Relaxed crystal structures

CoTiO3 (R-3), relaxed in r2SCAN:
{"group": "R-3", "cell": {"a": 5.051, "c": 13.834}, "sites": [["Co", "6c", 0, 0, 0.1446], ["Ti", "6c", 0, 0, 0.3553], ["O", "18f", 0.0187, 0.3696, 0.9202]]}
